Relaxed surfaces of TeGe2I2 (R-3m)

Miller indices refer to the conventional cell with roughly a = 4.2 Å, c = 31.6 Å. A slab's termination, or an adsorbate's site, needn't be the most stable one. Unless it was free, the lattice is the bulk crystal's, which may come from another functional.

A (0001) slab (2 Ge, 2 I and 1 Te atoms), relaxed in r2SCAN:
5
Lattice="4.2449 0 0 -2.1225 3.6762 0 0 0 21.2422" pbc="T T F"
I 0 0 7.151
Ge 2.122 1.225 8.904
Te 0 2.451 10.621
Ge 0 0 12.339
I 2.122 1.225 14.091

A (0 1 -1 11) slab (12 Ge, 12 I and 6 Te atoms), relaxed in r2SCAN:
30
Lattice="4.2449 0 0 2.1225 17.169 0 0 0 28.0947" pbc="T T F"
I 4.25 4.261 6.948
Ge 2.114 6.616 7.826
Te 4.243 8.504 8.164
Ge 2.104 10.719 9.119
I 2.122 1.481 9.23
I 4.238 12.615 9.413
Ge 4.26 3.448 9.547
Te 2.118 5.627 10.399
Ge 4.245 7.567 10.778
I 2.114 9.822 11.679
I 2.13 15.717 11.729
Ge 2.117 0.788 12.535
Te 4.246 2.719 12.9
Ge 2.103 4.864 13.73
I 4.247 12.932 14.017
I 4.242 6.827 14.077
Ge 2.142 14.894 14.365
Te 4.244 17.039 15.195
Ge 4.25 1.801 15.56
I 2.115 4.042 16.365
I 2.131 9.937 16.416
Ge 4.245 12.191 17.317
Te 2.127 14.131 17.696
Ge 4.23 16.311 18.548
I 4.252 7.144 18.682
I 4.245 1.109 18.864
Ge 2.141 9.04 18.976
Te 4.247 11.255 19.931
Ge 2.131 13.142 20.269
I 4.24 15.497 21.146

A (01-18) slab (12 Ge, 12 I and 6 Te atoms), relaxed in r2SCAN:
30
Lattice="4.2449 0 0 0 14.4631 0 0 0 28.9097" pbc="T T F"
I 0 5.103 7.01
Ge 2.122 7.549 7.513
Te 0 9.477 7.549
Ge 2.122 11.798 8.147
I 0 13.728 8.153
I 2.122 2.717 9.688
Ge 0 4.713 9.717
Te 2.122 6.989 10.21
Ge 0 8.971 10.273
I 2.122 11.315 10.812
I 0 0.194 12.563
Ge 2.122 2.527 13.029
Te 0 4.492 13.109
Ge 2.122 6.729 13.622
I 0 8.727 13.679
I 2.122 12.236 15.231
Ge 0 14.235 15.288
Te 2.122 2.008 15.801
Ge 0 3.973 15.881
I 2.122 6.307 16.346
I 0 9.649 18.098
Ge 2.122 11.992 18.637
Te 0 13.975 18.699
Ge 2.122 1.787 19.193
I 0 3.783 19.222
I 2.122 7.235 20.756
Ge 0 9.166 20.763
Te 2.122 11.487 21.36
Ge 0 13.414 21.397
I 2.122 1.397 21.9
